Relaxed structures from a DFT study of interstitial Ti at the 90° Shockley partial in Si (Fd-3m)

They can include metastable forms and reference structures, such as a clean host or a free molecule. Learned potentials proposed many of the starting structures, and made any amorphous part.

The defect in the dipole's cell (Si576Ti, charge +2, net moment 2.4 μB), relaxed in r2SCAN:
577
Lattice="18.8602 -18.9094 0.0129 21.0645 18.9094 -0.0214 0 0 15.3992" pbc="T T T"
Si 19.645 -16.15 0.02
Si 21.834 -15.348 0.019
Si 15.076 -12.992 0.019
Si 21.74 -12.99 0.014
Si 17.298 -12.199 0.016
Si 23.925 -12.161 0.012
Si 10.55 -9.859 0.022
Si 17.264 -9.834 0.013
Si 23.899 -9.819 0.009
Si 19.49 -9.051 0.011
Si 19.519 -6.69 0.012
Si 26.126 -6.699 0.002
Si 8.257 -5.879 0.013
Si 15.07 -5.895 0.006
Si 21.746 -5.902 0.009
Si 28.339 -5.934 0.024
Si 28.382 -3.589 0.033
Si 15.167 -3.529 0.004
Si 21.85 -3.542 0.01
Si 3.682 -2.758 0.02
Si 17.44 -2.756 0.005
Si 24.085 -2.755 0.002
Si 17.737 -0.406 0.014
Si 1.084 0.396 0.03
Si 19.974 0.397 -0.004
Si 20.256 2.748 0.006
Si 7.341 2.79 0.001
Si 13.744 2.894 0.016
Si 22.504 3.544 0.008
Si 15.953 3.605 0.007
Si 36.251 3.555 0.007
Si 29.355 5.83 0.026
Si 16.015 5.94 0.01
Si 22.614 5.903 0.004
Si 31.595 6.649 0.007
Si 18.225 6.71 0.003
Si 24.857 6.681 0.009
Si 24.89 9.047 0.004
Si 11.643 9.061 -0.008
Si 18.247 9.057 0.006
Si 13.849 9.824 0.026
Si 20.455 9.848 -0.001
Si 27.125 9.828 0.014
Si 20.422 12.205 -0.003
Si 27.103 12.205 0
Si 16.022 12.937 -0.009
Si 22.632 12.994 -0.005
Si 22.537 15.354 -0.007
Si 18.109 16.127 -0.009
Si 3.349 -0.398 0.08
Si 7.631 0.427 0.072
Si 34.057 2.677 0.083
Si 29.314 3.437 0.058
Si 13.826 12.156 0.059
Si 30.596 -2.86 0.16
Si 13.349 0.612 0.263
Si 31.136 -0.618 0.673
Si 11.136 0.616 1.254
Si 33.34 -0.615 1.67
Si 11.72 -3.423 1.806
Si 10.578 2.866 1.76
Si 16.334 -16.148 1.949
Si 18.534 -15.343 1.945
Si 18.425 -12.986 1.939
Si 25.025 -12.959 1.922
Si 13.897 -12.251 1.938
Si 20.633 -12.197 1.936
Si 13.894 -9.859 1.931
Si 20.598 -9.84 1.933
Si 27.187 -9.82 1.907
Si 16.134 -9.06 1.939
Si 29.405 -9.097 1.927
Si 9.427 -9.036 1.945
Si 22.807 -9.042 1.934
Si 29.399 -6.778 1.934
Si 16.167 -6.684 1.941
Si 22.833 -6.691 1.933
Si 9.435 -6.633 1.93
Si 18.413 -5.907 1.937
Si 25.049 -5.911 1.926
Si 11.687 -5.822 1.869
Si 25.138 -3.558 1.929
Si 4.835 -3.535 1.948
Si 18.517 -3.542 1.941
Si 33.749 -2.904 1.933
Si 20.767 -2.752 1.931
Si 14.057 -2.7 1.908
Si 21.043 -0.4 1.914
Si 27.607 -0.432 1.887
Si 23.313 0.389 1.865
Si 37.714 0.4 1.919
Si 23.613 2.739 1.92
Si 4.079 2.76 1.934
Si 16.965 2.755 1.937
Si 32.719 3.392 1.946
Si 19.19 3.546 1.933
Si 25.904 3.492 1.92
Si 6.231 3.608 1.905
Si 12.713 3.729 1.921
Si 32.722 5.805 1.921
Si 19.296 5.902 1.929
Si 25.983 5.868 1.922
Si 12.734 6.036 1.931
Si 14.95 6.738 1.935
Si 21.519 6.697 1.928
Si 8.344 6.767 1.862
Si 28.265 9.032 1.937
Si 14.953 9.066 1.947
Si 21.554 9.058 1.927
Si 17.153 9.846 1.93
Si 23.778 9.847 1.926
Si 17.117 12.189 1.93
Si 23.756 12.212 1.923
Si 19.311 12.986 1.924
Si 25.979 13.008 1.925
Si 19.213 15.337 1.917
Si 21.4 16.141 1.917
Si 21.085 18.501 1.927
Si 31.593 -6.015 2.022
Si 27.355 -2.789 1.959
Si 7.058 -2.705 1.956
Si 14.529 -0.372 2.01
Si 4.481 0.413 2
Si 16.746 0.401 1.962
Si 30.375 2.64 2.034
Si 28.242 6.633 1.962
Si 31.573 -3.691 2.093
Si 6.793 -0.339 2.107
Si 29.803 0.334 2.326
Si 11.234 -0.341 3.461
Si 34.253 0.333 3.681
Si 9.471 3.682 3.695
Si 26.09 -9.07 3.839
Si 12.776 -9.028 3.845
Si 12.793 -6.629 3.824
Si 24.073 -2.76 3.849
Si 10.659 -2.648 3.753
Si 24.291 -0.406 3.824
Si 36.566 -0.419 3.787
Si 1.107 0.404 3.847
Si 26.508 0.368 3.777
Si 33.989 2.7 3.83
Si 13.684 2.782 3.827
Si 22.517 3.54 3.845
Si 36.212 3.535 3.836
Si 22.626 5.905 3.847
Si 9.45 6.007 3.765
Si 24.871 6.685 3.843
Si 24.908 9.061 3.845
Si 20.414 12.194 3.849
Si 27.147 12.254 3.846
Si 22.621 12.985 3.846
Si 22.52 15.342 3.841
Si 18.109 16.143 3.839
Si 19.653 -16.147 3.869
Si 21.839 -15.342 3.87
Si 15.067 -13.008 3.857
Si 21.736 -12.99 3.861
Si 17.29 -12.211 3.86
Si 23.929 -12.194 3.857
Si 10.547 -9.865 3.862
Si 23.89 -9.85 3.855
Si 17.263 -9.846 3.858
Si 19.488 -9.059 3.857
Si 19.52 -6.699 3.856
Si 26.092 -6.743 3.851
Si 28.307 -6.042 3.855
Si 15.054 -5.868 3.863
Si 21.744 -5.905 3.856
Si 8.321 -5.801 3.863
Si 28.329 -3.735 3.866
Si 34.817 -3.615 3.883
Si 15.127 -3.491 3.869
Si 21.847 -3.549 3.852
Si 8.312 -3.386 3.853
Si 3.658 -2.767 3.864
Si 17.42 -2.743 3.866
Si 3.338 -0.406 3.87
Si 17.722 -0.393 3.922
Si 13.43 0.425 3.901
Si 19.992 0.396 3.872
Si 20.268 2.748 3.855
Si 26.979 2.696 3.876
Si 7.297 2.893 3.856
Si 15.9 3.553 3.857
Si 29.353 5.822 3.912
Si 15.992 5.906 3.859
Si 31.602 6.641 3.851
Si 18.207 6.687 3.852
Si 11.643 6.772 3.852
Si 18.237 9.038 3.851
Si 11.637 9.091 3.859
Si 13.856 9.815 3.879
Si 20.445 9.837 3.852
Si 27.147 9.862 3.853
Si 13.84 12.137 3.912
Si 16.02 12.952 3.864
Si 30.463 -2.872 4.027
Si 29.314 3.424 3.977
Si 7.704 0.603 4.122
Si 29.903 -0.622 4.532
Si 9.907 0.606 5.123
Si 27.69 -0.618 5.522
Si 10.446 2.85 5.628
Si 11.711 -3.432 5.738
Si 33.405 -0.436 5.712
Si 37.701 0.393 5.704
Si 8.358 6.747 5.714
Si 21.106 18.509 5.743
Si 16.31 -16.156 5.78
Si 18.517 -15.355 5.79
Si 18.416 -12.996 5.787
Si 25.023 -12.944 5.796
Si 13.942 -12.201 5.78
Si 20.625 -12.207 5.787
Si 20.588 -9.85 5.785
Si 13.917 -9.826 5.767
Si 27.194 -9.829 5.76
Si 22.796 -9.06 5.779
Si 29.4 -9.067 5.795
Si 9.426 -9.041 5.784
Si 16.152 -9.045 5.78
Si 16.181 -6.678 5.777
Si 22.815 -6.713 5.782
Si 29.396 -6.745 5.803
Si 9.434 -6.641 5.783
Si 31.601 -6.003 5.845
Si 18.425 -5.905 5.78
Si 25.026 -5.945 5.776
Si 11.681 -5.829 5.761
Si 4.82 -3.55 5.78
Si 25.086 -3.61 5.778
Si 18.531 -3.545 5.779
Si 27.295 -2.9 5.77
Si 20.78 -2.752 5.779
Si 33.702 -2.798 5.785
Si 7.029 -2.707 5.769
Si 14.018 -2.694 5.817
Si 21.062 -0.401 5.79
Si 4.32 0.407 5.822
Si 16.587 0.407 5.845
Si 23.299 0.402 5.772
Si 16.952 2.749 5.784
Si 4.082 2.772 5.782
Si 23.594 2.752 5.779
Si 19.186 3.538 5.776
Si 25.866 3.528 5.776
Si 32.845 3.516 5.773
Si 6.24 3.63 5.8
Si 12.659 3.583 5.754
Si 12.703 5.928 5.763
Si 19.294 5.898 5.777
Si 25.969 5.894 5.777
Si 32.786 5.888 5.767
Si 14.915 6.694 5.785
Si 21.52 6.688 5.772
Si 28.223 6.668 5.802
Si 14.936 9.034 5.8
Si 21.554 9.049 5.774
Si 28.256 9.053 5.784
Si 17.144 9.814 5.777
Si 23.779 9.835 5.771
Si 17.121 12.157 5.774
Si 23.751 12.2 5.768
Si 19.307 12.985 5.772
Si 25.972 12.995 5.768
Si 19.217 15.343 5.766
Si 21.406 16.145 5.767
Si 31.575 -3.68 5.899
Si 6.528 -0.373 5.883
Si 14.265 -0.333 5.947
Si 30.627 2.676 5.883
Si 31.223 0.37 6.177
Si 9.814 -0.373 7.308
Si 26.772 0.327 7.536
Si 10.41 -2.68 7.595
Si 24.449 -0.412 7.639
Si 34.522 0.348 7.599
Si 9.466 3.675 7.587
Si 9.441 5.997 7.641
Si 19.645 -16.15 7.717
Si 21.834 -15.348 7.718
Si 15.079 -12.988 7.707
Si 21.739 -12.99 7.712
Si 17.3 -12.197 7.714
Si 23.925 -12.162 7.711
Si 10.551 -9.856 7.708
Si 17.266 -9.832 7.71
Si 23.899 -9.819 7.708
Si 12.787 -9.047 7.693
Si 19.491 -9.05 7.71
Si 26.107 -9.04 7.685
Si 12.815 -6.662 7.672
Si 19.519 -6.689 7.711
Si 26.126 -6.7 7.701
Si 8.258 -5.879 7.705
Si 15.071 -5.894 7.704
Si 21.747 -5.902 7.708
Si 28.338 -5.935 7.723
Si 28.38 -3.59 7.731
Si 34.807 -3.635 7.685
Si 8.186 -3.506 7.697
Si 15.168 -3.528 7.703
Si 21.851 -3.542 7.709
Si 3.682 -2.758 7.719
Si 17.441 -2.756 7.704
Si 24.085 -2.755 7.701
Si 17.737 -0.406 7.713
Si 36.734 -0.417 7.662
Si 1.085 0.396 7.729
Si 19.975 0.397 7.694
Si 20.256 2.748 7.705
Si 27.015 2.688 7.659
Si 34.058 2.689 7.654
Si 7.341 2.79 7.701
Si 13.744 2.894 7.716
Si 29.317 3.439 7.729
Si 22.503 3.544 7.701
Si 15.953 3.605 7.707
Si 36.254 3.559 7.701
Si 29.357 5.832 7.711
Si 16.015 5.94 7.71
Si 22.614 5.903 7.703
Si 11.647 6.739 7.683
Si 18.225 6.71 7.703
Si 24.857 6.681 7.702
Si 31.598 6.653 7.683
Si 24.89 9.048 7.701
Si 11.643 9.061 7.691
Si 18.248 9.056 7.705
Si 13.849 9.824 7.725
Si 20.455 9.848 7.698
Si 27.124 9.833 7.708
Si 20.423 12.205 7.696
Si 27.103 12.208 7.699
Si 16.021 12.939 7.689
Si 22.632 12.994 7.695
Si 22.538 15.354 7.692
Si 18.107 16.128 7.689
Si 3.35 -0.398 7.78
Si 7.631 0.427 7.772
Si 13.825 12.157 7.758
Si 30.593 -2.857 7.858
Si 13.349 0.612 7.962
Si 31.126 -0.611 8.362
Si 11.136 0.616 8.954
Si 33.328 -0.611 9.358
Si 11.721 -3.421 9.505
Si 10.578 2.867 9.46
Si 32.775 3.345 9.546
Si 16.336 -16.149 9.64
Si 18.535 -15.343 9.643
Si 18.427 -12.986 9.636
Si 25.025 -12.959 9.622
Si 13.921 -12.24 9.639
Si 20.634 -12.197 9.636
Si 13.901 -9.849 9.623
Si 20.598 -9.84 9.632
Si 27.186 -9.82 9.607
Si 16.141 -9.055 9.637
Si 29.405 -9.097 9.626
Si 9.419 -9.028 9.623
Si 22.806 -9.043 9.634
Si 29.399 -6.777 9.634
Si 16.169 -6.68 9.639
Si 22.832 -6.692 9.632
Si 9.434 -6.624 9.626
Si 18.415 -5.905 9.636
Si 25.048 -5.913 9.626
Si 11.689 -5.82 9.566
Si 25.135 -3.561 9.628
Si 4.835 -3.534 9.648
Si 18.517 -3.541 9.64
Si 33.746 -2.9 9.628
Si 20.768 -2.752 9.63
Si 14.057 -2.7 9.607
Si 21.043 -0.399 9.613
Si 27.6 -0.44 9.582
Si 23.315 0.388 9.562
Si 37.713 0.4 9.614
Si 23.609 2.738 9.616
Si 4.078 2.76 9.633
Si 16.966 2.756 9.636
Si 19.191 3.546 9.633
Si 25.899 3.498 9.595
Si 6.23 3.607 9.604
Si 12.713 3.729 9.621
Si 32.75 5.841 9.586
Si 19.296 5.902 9.629
Si 25.981 5.873 9.617
Si 12.734 6.036 9.631
Si 28.242 6.638 9.638
Si 14.95 6.738 9.634
Si 21.519 6.697 9.627
Si 8.344 6.767 9.562
Si 28.259 9.037 9.633
Si 14.953 9.066 9.646
Si 21.554 9.058 9.626
Si 17.153 9.846 9.629
Si 23.779 9.846 9.624
Si 17.117 12.19 9.628
Si 23.756 12.212 9.623
Si 19.31 12.986 9.623
Si 25.979 13.009 9.625
Si 19.212 15.338 9.615
Si 21.399 16.141 9.616
Si 21.085 18.501 9.626
Si 31.592 -6.014 9.721
Si 27.352 -2.795 9.659
Si 7.059 -2.706 9.655
Si 14.529 -0.372 9.709
Si 4.481 0.413 9.7
Si 16.747 0.401 9.661
Si 30.36 2.602 9.687
Si 31.572 -3.689 9.79
Si 6.793 -0.339 9.806
Si 29.794 0.317 10.039
Si 11.234 -0.341 11.161
Si 34.247 0.321 11.371
Si 9.47 3.682 11.395
Si 26.09 -9.07 11.539
Si 12.799 -9.018 11.546
Si 12.796 -6.618 11.524
Si 24.07 -2.766 11.549
Si 10.659 -2.648 11.453
Si 24.281 -0.412 11.525
Si 36.569 -0.418 11.484
Si 26.503 0.344 11.478
Si 1.107 0.404 11.546
Si 34.029 2.683 11.529
Si 13.685 2.782 11.527
Si 22.519 3.541 11.544
Si 36.232 3.542 11.535
Si 22.626 5.905 11.547
Si 9.45 6.007 11.464
Si 24.872 6.686 11.542
Si 31.61 6.742 11.543
Si 24.907 9.062 11.545
Si 20.414 12.194 11.548
Si 27.145 12.254 11.546
Si 22.622 12.984 11.546
Si 22.52 15.342 11.54
Si 18.109 16.143 11.538
Si 19.652 -16.146 11.569
Si 21.839 -15.342 11.569
Si 15.078 -13.006 11.556
Si 21.736 -12.991 11.561
Si 17.299 -12.209 11.561
Si 23.929 -12.194 11.557
Si 23.89 -9.85 11.555
Si 10.548 -9.786 11.563
Si 17.265 -9.844 11.558
Si 19.49 -9.059 11.557
Si 19.52 -6.699 11.556
Si 26.092 -6.743 11.551
Si 28.307 -6.042 11.555
Si 15.059 -5.865 11.563
Si 21.744 -5.907 11.556
Si 8.32 -5.801 11.563
Si 28.329 -3.735 11.567
Si 21.844 -3.551 11.552
Si 34.817 -3.613 11.579
Si 15.128 -3.488 11.569
Si 8.311 -3.385 11.553
Si 3.658 -2.767 11.563
Si 17.421 -2.742 11.566
Si 3.338 -0.406 11.57
Si 17.722 -0.392 11.622
Si 13.43 0.425 11.601
Si 19.993 0.396 11.572
Si 20.269 2.748 11.554
Si 26.915 2.682 11.571
Si 7.296 2.892 11.556
Si 15.901 3.553 11.556
Ti 31.621 4.225 11.58
Si 29.323 5.839 11.6
Si 15.992 5.905 11.559
Si 18.207 6.687 11.552
Si 11.643 6.772 11.552
Si 18.237 9.039 11.551
Si 11.637 9.092 11.559
Si 13.856 9.815 11.578
Si 20.445 9.837 11.551
Si 27.146 9.861 11.553
Si 13.84 12.138 11.61
Si 16.019 12.953 11.562
Si 30.465 -2.876 11.727
Si 29.238 3.368 11.679
Si 7.704 0.602 11.822
Si 29.906 -0.627 12.246
Si 9.907 0.606 12.823
Si 27.691 -0.616 13.233
Si 10.446 2.85 13.327
Si 11.71 -3.431 13.438
Si 33.423 -0.44 13.414
Si 37.7 0.392 13.404
Si 8.358 6.747 13.414
Si 21.106 18.508 13.441
Si 16.311 -16.158 13.486
Si 18.518 -15.355 13.492
Si 18.417 -12.996 13.49
Si 25.023 -12.944 13.496
Si 13.955 -12.208 13.479
Si 20.626 -12.207 13.488
Si 20.588 -9.85 13.486
Si 13.917 -9.829 13.474
Si 27.194 -9.829 13.46
Si 22.796 -9.06 13.48
Si 29.4 -9.067 13.494
Si 9.417 -9.034 13.507
Si 16.154 -9.047 13.481
Si 16.18 -6.679 13.478
Si 22.815 -6.713 13.482
Si 29.396 -6.745 13.503
Si 9.432 -6.633 13.487
Si 31.602 -6.005 13.544
Si 18.424 -5.906 13.48
Si 25.026 -5.945 13.476
Si 11.682 -5.828 13.464
Si 4.819 -3.551 13.48
Si 25.086 -3.609 13.48
Si 18.53 -3.546 13.48
Si 27.296 -2.9 13.471
Si 20.779 -2.753 13.48
Si 33.707 -2.803 13.487
Si 7.029 -2.708 13.47
Si 14.018 -2.694 13.518
Si 21.059 -0.402 13.491
Si 4.32 0.407 13.522
Si 16.587 0.407 13.545
Si 23.297 0.4 13.474
Si 16.953 2.75 13.484
Si 4.082 2.772 13.482
Si 23.589 2.751 13.481
Si 19.187 3.538 13.476
Si 25.859 3.533 13.496
Si 6.239 3.629 13.5
Si 12.659 3.583 13.454
Si 12.703 5.928 13.462
Si 19.294 5.898 13.476
Si 25.965 5.897 13.479
Si 32.794 5.899 13.499
Si 14.915 6.694 13.484
Si 21.521 6.688 13.473
Si 28.224 6.662 13.517
Si 14.936 9.034 13.499
Si 21.554 9.05 13.473
Si 28.252 9.05 13.484
Si 17.144 9.815 13.476
Si 23.779 9.834 13.472
Si 17.12 12.157 13.473
Si 23.751 12.2 13.468
Si 19.306 12.985 13.471
Si 25.972 12.994 13.469
Si 19.217 15.343 13.465
Si 21.406 16.145 13.466
Si 31.579 -3.682 13.6
Si 6.528 -0.373 13.583
Si 14.265 -0.333 13.647
Si 30.608 2.635 13.627
Si 32.917 3.46 13.568
Si 31.242 0.351 13.887
Si 9.814 -0.373 15.008
Si 26.768 0.328 15.244
Si 10.41 -2.681 15.296
Si 24.447 -0.412 15.342
Si 34.528 0.344 15.308
Si 9.467 3.675 15.286
Si 9.442 5.997 15.341
Si 12.785 -9.05 15.399
Si 26.107 -9.039 15.385
Si 12.815 -6.664 15.375
Si 34.81 -3.637 15.388
Si 8.185 -3.506 15.398
Si 36.74 -0.418 15.365
Si 27.012 2.689 15.375
Si 11.647 6.739 15.382
